Relaxed structures: amorphous SiO2/HfO2 with an oxide layer of 75% Te and 25% Nb

Each slab has the added oxide between SiO2 below and HfO2 above. Learned potentials melted, quenched and relaxed it. DFT then relaxed only its middle, for up to 12 steps.

A slab (Hf24Nb2O113Si24Te6), relaxed in r2SCAN:
169
Lattice="10.5 0 0 0 10.5 0 0 0 30" pbc="T T F"
O 4.976 3.59 5.245
O 7.311 4.863 5.296
O 5.118 6.359 5.305
O 5.819 0.955 5.446
O 6.064 8.851 5.357
O 8.28 0.032 5.577
O 0.345 1.408 5.623
O 8.697 2.614 5.551
O 3.318 1.573 5.723
Si 5.746 4.946 5.761
Si 4.845 2.131 5.997
Si 5.002 7.804 6.035
O 3.46 8.271 5.96
Si 6.719 10.214 5.982
Si 9.296 1.217 6.127
Si 8.514 4.124 6.108
O 9.864 5.05 6.054
Si 1.825 1.175 6.301
O 1.703 10.051 6.306
O 1.164 7.209 6.512
Si 2.095 8.552 6.787
Si 0.31 5.913 7.086
O 5.679 4.941 7.394
O 5.481 2.404 7.507
O 1.847 2.175 7.589
O 7.958 3.794 7.605
O 5.318 7.782 7.635
O 6.62 9.999 7.619
O 9.252 0.925 7.756
O 1.253 4.799 7.818
Si 6.4 3.652 8.078
O 9.771 6.56 8.111
O 2.117 8.838 8.385
Si 1.799 3.466 8.567
Si 5.643 9.071 8.568
O 8.858 8.914 8.785
O 4.357 10.012 8.886
Si 8.787 0.075 9.082
O 3.203 3.796 9.322
Si 2.878 9.751 9.441
Si 9.615 7.499 9.456
O 6.504 3.549 9.633
O 0.748 2.882 9.698
O 7.401 0.664 9.813
O 2.099 0.593 9.887
O 6.101 8.553 10.032
O 9.962 0.479 10.144
O 0.537 7.463 10.314
Si 0.762 1.405 10.381
O 8.648 6.832 10.572
O 3.07 8.739 10.633
Si 3.401 4.373 10.854
O 2.58 5.758 10.884
Si 6.431 0.968 11.119
O 4.782 1.087 11.142
Si 6.418 3.865 11.192
O 4.957 4.564 11.312
Si 1.332 6.615 11.527
Si 6.078 8.651 11.66
O 6.812 2.396 11.825
O 7.497 4.875 11.763
O 2.928 3.23 11.895
O 0.965 1.588 11.97
Si 8.072 6.36 12.025
O 6.692 10.129 12.033
Si 3.156 8.758 12.216
O 6.936 7.475 12.281
O 0.441 5.672 12.42
O 4.709 8.417 12.499
Nb 3.471 1.515 12.562
O 2.055 7.653 12.613
O 2.844 10.202 12.824
Si 0.532 1.922 13.525
O 8.704 6.282 13.513
O 10.388 3.343 13.799
O 10.047 0.709 13.913
O 4.554 1.803 13.932
O 2.009 1.784 14.219
O 8.511 9.19 14.153
Te 8.157 0.553 14.345
Hf 10.186 5.251 14.344
Te 7.104 8.118 15.163
O 6.364 9.915 15.205
O 0.969 6.475 15.365
Te 1.793 8.167 15.522
Hf 3.319 1.774 15.834
O 8.54 0.841 16.138
O 3.162 3.833 16.077
O 9.41 4.746 16.132
O 3.577 10.263 16.169
O 0.576 9.351 16.443
O 8.425 8.098 16.53
O 5.291 1.744 16.942
O 5.899 8.014 16.852
O 2.562 7.966 17.177
Hf 5.408 10.034 17.165
O 2.181 1.476 17.339
Hf 9.261 9.892 17.378
Te 2.494 4.654 17.632
O 0.892 3.734 17.849
Te 5.86 3.367 17.878
Hf 2.162 10.087 17.977
Hf 9.482 4.604 18.082
O 7.173 9.867 18.094
O 7.76 3.211 18.252
O 8.237 6.141 18.288
O 0.093 0.424 18.423
Nb 7.258 7.668 18.469
O 3.691 3.592 18.669
O 4.196 9.747 18.734
O 5.764 6.471 18.928
O 0.28 6.158 18.951
O 9.105 8.726 18.993
O 5.743 2.614 19.596
O 1.9 8.599 19.778
O 2.311 0.573 19.87
Hf 0.599 1.766 19.897
O 9.594 3.224 19.856
Te 1.041 7.017 20.422
O 7.195 7.965 20.445
Hf 7.747 2.788 20.517
O 7.526 0.775 20.605
O 1.855 3.153 20.553
Hf 3.747 2.787 20.694
Hf 3.641 9.653 20.72
Hf 5.92 6.164 20.843
Hf 8.544 9.64 20.752
O 7.234 4.666 20.869
O 10.074 0.695 21.212
O 4.588 4.541 21.25
O 10.102 7.969 21.234
O 4.485 0.905 21.277
O 4.595 7.921 21.251
O 3.295 2.666 22.892
O 8.546 2.661 22.891
O 3.298 6.158 22.886
O 8.545 6.163 22.887
O 3.295 9.675 22.884
O 8.544 9.674 22.883
O 0.571 2.664 23.09
O 5.821 2.66 23.08
O 0.568 6.161 23.084
O 5.819 6.157 23.087
O 0.568 9.665 23.08
O 5.818 9.66 23.084
Hf 4.702 0.911 23.372
Hf 9.952 0.914 23.375
Hf 4.702 4.407 23.378
Hf 9.954 4.41 23.378
Hf 4.708 7.909 23.374
Hf 9.955 7.914 23.37
Hf 2.039 2.662 24.478
Hf 7.286 2.658 24.473
Hf 2.04 6.161 24.469
Hf 7.29 6.157 24.472
Hf 2.039 9.665 24.468
Hf 7.291 9.662 24.469
O 3.328 0.914 24.846
O 8.577 0.91 24.848
O 3.33 4.412 24.85
O 8.578 4.413 24.846
O 3.332 7.914 24.839
O 8.582 7.915 24.84
O 0.886 0.911 24.901
O 6.135 0.911 24.898
O 0.89 4.415 24.904
O 6.138 4.406 24.902
O 0.893 7.913 24.892
O 6.143 7.909 24.898

A slab (Hf24Nb2O113Si24Te6), relaxed in r2SCAN:
169
Lattice="10.5 0 0 0 10.5 0 0 0 31" pbc="T T F"
O 4.485 0.013 5.197
O 4.401 7.62 5.259
O 4.502 2.638 5.743
O 2.312 8.982 5.837
Si 3.951 9.093 5.796
O 3.802 5.15 5.939
Si 5.057 1.201 6.194
O 6.688 1.162 6.359
Si 4.222 6.594 6.54
O 2.048 3.235 6.571
Si 3.596 3.694 6.587
O 0.42 6.954 6.974
Si 1.615 8.083 7.046
O 8.996 0.065 7.246
O 10.227 4.294 7.196
O 5.656 6.439 7.282
O 4.698 9.013 7.259
O 8.428 6.353 7.472
O 2.917 7.122 7.455
Si 7.608 0.792 7.675
O 4.47 0.941 7.711
Si 0.862 3.185 7.671
Si 9.959 5.845 7.713
O 0.916 9.347 7.847
O 0.477 1.61 7.854
Si 10.395 0.1 8.108
O 4.059 3.789 8.135
Si 6.963 6.134 8.175
Si 5.059 10.08 8.407
O 8.03 2.126 8.546
O 6.933 4.547 8.465
O 6.671 10.283 8.574
O 1.39 3.783 9.098
O 10.169 5.785 9.32
Si 7.195 3.234 9.366
O 6.858 6.992 9.591
O 10.029 0.065 9.686
O 5.762 2.546 9.712
Si 4.299 3.248 9.657
O 4.207 9.778 9.676
Si 0.847 4.95 10.064
O 2.007 6.041 10.315
O 3.3 2.175 10.374
O 4.401 4.557 10.612
O 7.997 3.457 10.752
Si 6.735 7.367 11.194
Si 4.212 9.281 11.188
Si 10.402 0.07 11.255
O 2.92 8.349 11.288
O 0.37 4.208 11.409
O 1.399 0.688 11.481
O 5.603 8.538 11.476
Si 2.31 6.913 11.637
Si 2.866 1.327 11.694
O 10.236 9.094 11.816
O 8.067 7.966 11.857
O 3.951 0.139 12.042
Si 4.716 5.22 12.049
O 6.099 6.056 11.963
O 9.4 1.109 12.069
Te 7.875 2.204 12.351
O 9.281 6.031 12.423
O 3.449 6.127 12.486
O 0.953 7.094 12.467
Si 9.626 7.681 12.486
Si 10.007 4.645 12.708
O 2.898 2.27 13.023
O 8.884 3.546 13.146
O 4.848 4.079 13.208
O 0.494 4.599 13.971
Si 3.785 3.164 14.058
O 9.785 7.943 14.144
O 7.547 1.871 14.4
O 1.766 9.174 14.467
Te 1.075 7.489 14.748
O 4.714 2.266 15.034
O 2.77 4.003 14.98
O 6.568 8.451 15.024
Te 4.74 9.209 15.133
O 4.092 7.494 15.242
Te 0.866 0.634 15.29
Si 1.167 4 15.314
Te 6.412 6.582 15.596
Nb 6.468 2.449 15.806
O 0.67 2.535 15.767
O 8.112 6.46 16.403
O 6.777 4.107 16.523
O 0.771 5.025 16.477
O 2.167 0.233 16.588
O 10.161 10.458 16.564
O 0.788 7.742 16.703
O 5.061 9.562 16.916
O 6.648 1.251 17.13
O 5.854 6.772 17.424
O 3.054 5.839 17.766
Hf 1.123 9.424 17.877
Te 7.873 10.147 17.881
Nb 1.255 6.107 18.009
Hf 7.6 5.47 18.205
O 2.927 8.684 18.379
O 9.678 5.89 18.644
Hf 4.832 8.336 18.592
O 9.52 9.246 18.865
O 8.37 3.76 18.957
O 8.252 1.018 19.097
O 6.649 9.412 19.159
O 5.829 4.442 19.292
Hf 3.736 4.636 19.349
O 1.496 4.731 19.326
O 0.373 2.031 19.443
O 3.336 2.7 19.357
O 1.012 7.533 19.385
O 1.438 10.331 19.668
O 4.481 6.769 19.839
Hf 10.205 3.898 19.922
O 7.474 6.633 19.89
Hf 9.848 0.342 20.313
Hf 9.496 7.304 20.306
O 4.481 9.39 20.333
Hf 7.085 3.002 20.388
Hf 2.158 1.667 20.547
Hf 2.503 8.758 20.778
O 5.93 1.588 21.238
O 8.972 2.572 21.209
O 9.985 5.553 21.219
Hf 5.794 6.066 21.242
O 3.782 4.896 21.343
O 0.095 8.784 21.323
Hf 6.253 10.006 21.297
O 1.055 3.335 21.506
O 8.296 10.118 21.505
O 6.788 4.344 21.72
O 0.5 0.787 21.914
O 2.8 10.42 21.9
O 6.199 8.121 22.011
O 3.369 2.319 22.114
O 8.677 7.42 22.344
O 2.667 7.724 22.44
Hf 2.501 4.134 22.803
Hf 10.179 2.334 22.947
Hf 5.04 2.231 23.195
Hf 9.68 9.258 23.159
Hf 9.809 5.856 23.258
O 5.625 6.085 23.268
O 5.86 0.224 23.353
O 1.315 5.594 23.497
Hf 2.219 0.503 23.732
O 9.409 3.928 23.779
Hf 7.081 7.546 23.814
O 9.367 0.76 23.875
O 1.466 2.431 23.905
O 4.101 4.055 24.007
O 0.933 9.558 24.036
O 6.888 2.635 24.07
O 10.347 7.469 24.284
Hf 1.938 7.627 24.288
O 8.023 9.226 24.431
O 8.145 5.968 24.52
O 3.935 1.246 24.556
Hf 7.657 0.884 24.99
Hf 4.742 5.769 25.03
O 3.055 9.36 24.988
Hf 4.975 9.811 24.97
O 5.54 7.839 25.14
Hf 7.781 4.011 25.205
O 2.988 6.5 25.532
O 6.127 4.77 26.004
O 8.379 2.356 26.109
O 6.215 0.192 26.16

A slab (Hf24Nb2O113Si24Te6), relaxed in r2SCAN:
169
Lattice="10.5 0 0 0 10.5 0 0 0 30" pbc="T T F"
O 0.985 2.749 5.266
O 1.237 5.369 5.392
O 4.037 5.784 5.463
O 2.121 0.061 5.64
O 10.129 0.573 5.64
O 2.299 7.861 5.617
O 9.185 4.072 5.848
Si 2.515 6.272 5.94
O 8.583 8.67 5.945
Si 1.067 1.28 5.975
O 7.373 2.01 6.028
Si 0.334 4.105 5.963
O 6.572 4.59 5.951
O 6.233 7.219 6.011
Si 5.492 5.781 6.277
Si 7.741 3.559 6.479
Si 1.964 9.177 6.515
O 6.373 9.893 6.484
Si 7.108 8.425 6.644
Si 9.562 9.841 6.553
Si 7.122 0.737 7.043
O 0.416 9.106 7.065
O 1.441 1.63 7.544
O 8.574 0.166 7.57
O 0.587 4.054 7.563
O 2.531 6.176 7.558
O 5.068 5.57 7.838
O 2.905 9.26 7.841
O 7.752 3.458 8.135
O 3.155 3.699 8.108
O 7.347 8.009 8.203
O 6.284 1.317 8.299
Si 1.657 3.068 8.28
Si 3.575 5.255 8.392
Si 6.966 2.519 9.183
Si 2.547 9.211 9.46
O 1.22 3.142 9.827
O 5.778 3.39 9.83
Si 7.711 7.855 9.757
O 1.118 8.439 9.804
O 3.539 5.553 9.947
O 3.839 8.49 10.1
O 8.89 8.962 10.067
O 8.44 6.448 10.217
O 2.388 0.126 10.271
O 7.885 1.969 10.416
O 6.336 7.949 10.612
O 3.527 2.524 10.816
Si 10.344 8.785 10.789
Si 5.005 2.992 11.189
Si 2.064 3.1 11.192
Si 4.868 8.114 11.29
Si 3.68 5.377 11.544
O 0.252 10.108 11.616
Si 1.702 0.339 11.758
Si 8.995 6.369 11.759
O 5.787 1.795 11.929
O 2.284 4.56 11.925
O 10.092 7.568 11.875
Si 7.414 1.979 11.992
O 4.855 4.367 12.036
O 1.416 1.927 12.09
O 4.159 6.822 12.051
O 9.629 5.032 12.495
O 5.012 9.174 12.486
O 7.626 3.451 12.608
O 7.628 6.241 12.7
O 8.079 0.815 12.865
O 2.577 10.271 12.973
Si 8.165 4.787 13.315
Nb 4.015 9.453 14.121
Si 8.993 0.755 14.208
O 9.97 2.037 14.17
O 9.8 9.831 14.219
O 5.775 2.695 14.586
Te 0.719 3.438 14.665
O 3.038 8.117 14.653
Te 0.312 8.325 14.823
Te 3.704 2.309 14.948
O 7.986 4.755 14.913
O 9.437 7.123 15.136
O 3.967 0.498 15.312
O 2.483 4.817 15.334
O 5.591 8.797 15.267
Te 5.814 6.961 15.511
O 8.155 0.777 15.583
O 1.791 2.167 15.61
Te 6.165 3.839 16.019
O 10.277 4.077 16.109
O 0.539 8.93 16.582
O 4.359 2.941 16.651
Hf 9.219 5.75 16.747
O 4.293 6.655 16.652
O 7.204 6.828 16.775
O 7.41 2.892 16.912
Nb 2.557 5.709 16.929
Te 9.321 0.283 17.109
O 0.744 6.367 17.051
O 8.1 9.447 17.398
O 2.656 4.442 18.233
O 8.842 4.615 18.39
O 8.797 1.494 18.538
O 9.242 7.096 18.508
O 2.645 1.671 18.64
O 5.793 4.302 18.63
Hf 0.685 8.074 18.612
O 2.533 6.949 18.685
O 5.644 9.483 18.719
O 5.798 1.791 18.866
Hf 7.362 8.251 18.911
Hf 4.091 2.954 18.982
Hf 7.456 3.109 19.012
O 5.702 7.04 18.957
O 2.224 9.382 19.052
O 10.127 9.733 19.099
Hf 4.044 8.361 19.312
Hf 2.378 0.573 20.208
Hf 9.284 5.665 20.189
Hf 5.827 0.368 20.265
Hf 9.251 0.533 20.338
O 0.519 4.637 20.293
Hf 2.231 5.578 20.299
Hf 5.771 5.583 20.297
O 7.609 9.74 20.302
O 3.963 4.469 20.433
O 7.553 4.495 20.546
O 0.574 7.181 20.536
O 0.558 1.403 20.739
O 7.597 1.808 20.739
O 7.629 7.047 20.662
O 4.093 9.802 20.682
O 4.062 1.811 20.756
O 3.995 7.01 20.814
O 2.301 0.613 22.398
O 5.81 0.616 22.396
O 9.311 0.616 22.391
O 2.299 5.865 22.4
O 5.808 5.87 22.396
O 9.306 5.869 22.402
O 2.304 3.137 22.598
O 5.806 3.141 22.588
O 9.305 3.143 22.589
O 2.314 8.39 22.595
O 5.813 8.393 22.586
O 9.316 8.391 22.594
Hf 0.552 2.023 22.881
Hf 4.056 2.025 22.883
Hf 7.558 2.025 22.877
Hf 0.562 7.273 22.888
Hf 4.062 7.276 22.881
Hf 7.562 7.276 22.882
Hf 2.304 4.608 23.983
Hf 5.808 4.61 23.977
Hf 9.305 4.609 23.983
Hf 2.314 9.858 23.983
Hf 5.815 9.858 23.978
Hf 9.316 9.861 23.979
O 7.567 0.649 24.346
O 4.055 5.9 24.349
O 0.557 0.647 24.352
O 4.059 0.649 24.351
O 0.551 3.456 24.41
O 4.059 3.46 24.408
O 7.554 3.459 24.406
O 0.556 5.898 24.36
O 7.553 5.901 24.355
O 0.567 8.706 24.415
O 4.069 8.708 24.41
O 7.562 8.709 24.407

A slab (Hf24Nb2O113Si24Te6), relaxed in r2SCAN:
169
Lattice="10.5 0 0 0 10.5 0 0 0 30" pbc="T T F"
O 3.092 10.142 5.242
O 5.09 1.649 5.259
O 2.459 2.173 5.274
O 7.808 2.2 5.524
O 2.63 7.328 5.548
Si 3.602 1.123 5.744
O 10.441 2.784 5.839
O 6.095 4.151 5.785
O 2.141 4.635 5.932
O 9.418 0.23 6.002
Si 6.279 2.517 5.976
O 0.182 6.115 5.994
Si 3.26 8.761 6.092
Si 1.507 3.139 6.171
Si 9.194 1.832 6.3
Si 1.749 6.162 6.324
O 4.846 8.746 6.315
O 8.343 5.433 6.431
O 9.32 8.074 6.559
O 6.265 6.781 6.731
Si 6.777 5.261 6.776
Si 9.443 6.507 6.93
O 7.219 9.412 6.854
Si 8.832 9.543 6.955
Si 6.088 8.315 7.221
O 3.617 1.126 7.375
O 6.202 2.205 7.575
O 2.619 8.9 7.569
O 1.699 2.822 7.766
O 8.988 1.961 7.925
O 1.749 6.509 7.932
O 6.53 4.688 8.276
Si 3.077 2.262 8.402
O 4.138 3.494 8.502
O 9.324 9.931 8.453
O 9.465 6.393 8.562
Si 2.61 7.685 8.644
Si 5.746 3.326 8.653
O 5.972 8.357 8.854
O 3.969 6.852 8.958
Si 9.11 0.847 9.217
O 3.06 1.435 9.765
Si 4.866 7.874 9.881
O 1.678 8.1 9.899
Si 9.182 6.059 10.1
O 3.962 9.215 10.105
O 10.462 0.841 10.213
O 7.795 0.959 10.18
O 6.012 3.168 10.22
O 9.411 4.441 10.279
Te 0.704 3.725 10.41
O 1.8 5.135 10.389
O 7.719 6.569 10.498
Si 3.697 0.224 10.666
O 5.18 0.641 11.136
O 10.196 6.762 11.116
O 5.336 7.169 11.233
Si 0.969 7.712 11.295
Si 0.751 0.134 11.5
Si 6.758 0.931 11.482
O 2.384 0.094 11.615
Si 5.838 3.566 11.829
Si 6.737 6.515 11.784
O 0.285 9.124 11.803
O 6.63 4.964 12.177
O 0.597 3.612 12.328
O 6.755 2.286 12.371
O 4.356 3.709 12.357
O 1.998 7.169 12.414
O 7.293 10.146 12.352
O 0.322 0.996 12.793
Te 2.866 5.49 13.007
O 7.235 7.447 13.011
Si 0.335 2.464 13.442
Te 7.142 9.144 13.968
O 9.354 2.633 14.06
O 4.08 6.396 14.087
O 5.288 9.22 14.154
O 1.54 2.6 14.55
O 1.65 5.202 14.56
O 2.386 8.508 14.725
O 7.298 0.805 15.137
Te 0.859 9.505 15.133
O 10.052 8.162 15.31
Hf 4.188 8.006 15.388
Si 1.472 3.92 15.55
Nb 8.687 1.795 15.647
O 6.152 7.408 15.907
O 9.878 0.56 16.125
O 0.02 3.605 16.245
O 8.657 5.915 16.642
O 2.57 4.09 16.767
O 3.545 6.57 16.964
O 1.14 9.118 17.002
O 3.841 9.108 17.101
O 0.72 5.905 17.162
O 8.182 2.797 17.306
Hf 10.103 7.639 17.322
Te 6.917 6.581 17.365
O 8.067 8.16 17.581
Hf 9.622 4.498 17.756
Nb 2.469 5.675 18.02
Hf 2.59 9.242 18.526
Te 2.448 2.039 18.627
O 5.837 3.448 18.862
O 0.946 3.833 18.868
O 6.4 0.232 19.003
O 1.26 0.548 19.006
O 1.706 7.36 18.963
O 9.985 8.93 18.953
O 3.7 0.609 19.053
Hf 7.345 2.165 19.084
O 9.573 6.22 19.102
O 6.276 7.618 19.073
Hf 7.809 9.187 19.433
O 3.84 5.639 19.649
O 8.689 0.673 19.721
O 8.786 3.583 19.659
O 3.144 2.89 20.162
O 3.852 8.848 20.172
Hf 5.064 0.112 20.499
Hf 10.382 0.059 20.545
Hf 4.912 3.906 20.488
Hf 4.996 7.201 20.526
Hf 10.477 7.402 20.501
Hf 10.489 3.785 20.633
O 6.037 2.006 20.986
O 8.934 8.781 21.039
O 0.644 1.96 21.078
O 6.042 5.495 21.096
O 0.824 5.556 21.113
O 1.129 9.028 21.075
O 6.256 9.045 21.069
O 4.983 0.25 22.712
O 10.234 0.255 22.701
O 4.979 3.745 22.715
O 10.229 3.751 22.701
O 4.98 7.241 22.714
O 10.231 7.252 22.703
O 2.263 0.25 22.896
O 7.511 0.248 22.906
O 7.506 3.745 22.914
O 2.259 3.754 22.899
O 7.509 7.247 22.909
O 2.26 7.252 22.898
Hf 1.145 2.001 23.18
Hf 6.394 1.995 23.201
Hf 1.144 5.502 23.182
Hf 6.394 5.496 23.201
Hf 1.146 9.002 23.183
Hf 6.398 8.997 23.196
Hf 3.729 0.248 24.293
Hf 8.987 0.249 24.291
Hf 3.728 3.749 24.295
Hf 8.986 3.746 24.293
Hf 3.728 7.248 24.295
Hf 8.985 7.248 24.293
O 2.582 2.001 24.709
O 5.024 1.995 24.673
O 7.839 1.995 24.726
O 10.282 2.001 24.658
O 2.582 5.502 24.714
O 5.025 5.494 24.673
O 7.84 5.499 24.723
O 10.28 5.499 24.659
O 2.581 9 24.717
O 5.024 8.998 24.664
O 7.838 8.999 24.723
O 10.28 9.004 24.657

A slab (Hf24Nb2O113Si24Te6), relaxed in r2SCAN:
169
Lattice="10.5 0 0 0 10.5 0 0 0 30" pbc="T T F"
O 4.387 8.602 5.212
O 2.157 7.042 5.352
O 7.006 9.18 5.377
O 1.742 9.541 5.43
O 4.971 0.527 5.622
O 9.665 8.575 5.639
Si 2.89 8.423 5.787
Si 5.517 9.542 5.928
O 10.315 5.756 6.031
O 5.868 2.868 6.066
O 2.182 4.626 6.091
O 7.888 6.806 6.135
O 10.125 0.453 6.159
O 8.047 4.34 6.236
Si 8.16 8.385 6.21
Si 0.329 9.527 6.249
Si 1.388 6 6.329
O 3.144 2.26 6.375
Si 4.702 1.822 6.533
O 0.4 2.81 6.55
Si 8.85 5.644 6.7
Si 1.938 3.24 6.854
Si 7.188 3.207 6.958
Si 9.874 1.693 7.131
O 8.286 2.009 7.114
O 3.113 8.473 7.404
O 5.635 9.435 7.542
O 8.072 8.752 7.805
O 0.643 9.047 7.787
O 1.496 6.551 7.86
O 4.987 1.571 8.126
O 8.966 5.626 8.324
Si 1.843 8.073 8.328
O 1.97 3.516 8.439
O 6.578 3.609 8.428
O 10.328 1.296 8.616
Si 6.776 9.222 8.669
Si 5.373 2.744 9.184
O 7.209 0.117 9.468
O 4.222 3.782 9.627
O 10.17 3.575 9.727
Si 9.427 5.022 9.799
Si 2.631 3.796 9.871
O 1.892 7.897 9.897
O 6.264 8.227 9.852
Si 0.357 2.117 9.95
O 5.516 1.843 10.513
O 2.312 5.228 10.538
O 10.405 6.14 10.522
O 1.87 2.524 10.57
O 8.208 4.612 10.786
Si 1.456 6.585 10.799
Si 6.729 0.834 10.869
O 10.461 1.037 11.083
Si 5.747 8.459 11.396
O 4.138 8.505 11.451
O 7.667 1.979 11.604
O 6.304 10.009 11.78
O 2.056 10 12.05
Si 7.927 3.598 12.062
O 1.872 7.247 12.22
O 6.293 7.23 12.337
Si 0.752 0.417 12.362
Si 2.82 8.596 12.421
O 6.746 4.48 12.78
O 10.213 9.778 12.911
O 9.14 3.377 13.084
O 1.079 1.637 13.376
Si 6.135 5.902 13.356
O 4.549 5.554 13.531
Te 8.574 9.639 13.803
Te 0.465 3.428 13.918
O 3.408 8.644 13.924
O 2.564 3.846 14.362
Si 3.605 5.029 14.745
O 6.785 6.333 14.771
O 0.996 8.014 14.778
O 8.983 8.167 14.813
O 8.842 0.598 14.92
O 10.268 5.503 15.378
O 10.491 2.655 15.544
O 2.953 6.301 15.468
Te 2.626 8.161 15.686
O 4.484 4.197 15.885
Te 3.759 2.384 16.049
Nb 10.213 7.113 16.019
O 1.077 10.396 16.024
Nb 10.29 0.94 16.54
Te 6.84 5.955 16.785
Te 7.241 0.551 16.98
O 8.304 2.102 17.145
O 2.248 2.505 17.112
O 8.476 7.032 17.096
O 5.507 7.208 17.11
O 1.27 7.447 17.179
O 8.844 10.08 17.242
O 5.169 2.049 17.259
O 0.093 1.149 18.438
O 6.803 0.778 18.825
O 6.963 6.088 18.904
O 10.388 6.246 19.043
O 3.377 6.282 19.014
O 3.434 8.765 19.04
O 3.447 1.034 19.106
O 10.429 3.498 19.116
O 6.926 8.635 19.123
O 10.381 8.743 19.137
Hf 1.807 2.312 19.247
O 6.947 3.362 19.18
O 3.523 3.546 19.154
Hf 8.754 2.36 19.277
Hf 1.653 7.436 19.321
Hf 5.096 7.453 19.262
Hf 5.126 2.228 19.4
Hf 8.695 7.442 19.376
O 8.745 0.763 20.501
Hf 3.421 10.115 20.548
O 1.552 0.79 20.64
Hf 6.917 4.825 20.602
Hf 3.429 4.937 20.592
Hf 10.431 4.901 20.593
Hf 6.914 10.014 20.58
Hf 10.441 10.081 20.589
O 5.219 6.043 20.743
O 5.262 0.756 20.812
O 1.657 6.041 20.836
O 8.625 6.035 20.835
O 1.706 3.507 20.992
O 8.697 3.499 21.032
O 5.162 8.739 20.995
O 1.696 8.753 21.009
O 5.193 3.518 21.067
O 8.66 8.749 21.054
O 3.43 4.642 22.708
O 6.932 4.638 22.707
O 10.43 4.641 22.706
O 3.437 9.887 22.703
O 6.931 9.89 22.705
O 10.438 9.892 22.702
O 3.433 2.114 22.893
O 6.928 2.113 22.898
O 10.431 2.116 22.9
O 3.431 7.362 22.904
O 6.935 7.36 22.895
O 10.427 7.364 22.901
Hf 1.682 3.231 23.186
Hf 5.18 3.233 23.188
Hf 8.679 3.231 23.189
Hf 1.68 8.478 23.186
Hf 5.184 8.479 23.187
Hf 8.68 8.481 23.186
Hf 3.433 0.643 24.285
Hf 6.93 0.645 24.289
Hf 10.432 0.643 24.287
Hf 3.428 5.892 24.293
Hf 6.931 5.894 24.29
Hf 10.426 5.893 24.292
O 1.685 1.789 24.71
O 5.179 1.794 24.716
O 8.679 1.793 24.715
O 1.678 4.597 24.662
O 5.178 4.601 24.663
O 8.679 4.601 24.662
O 1.675 7.039 24.716
O 5.184 7.042 24.714
O 8.677 7.045 24.721
O 1.685 9.847 24.657
O 5.184 9.85 24.66
O 8.685 9.854 24.654
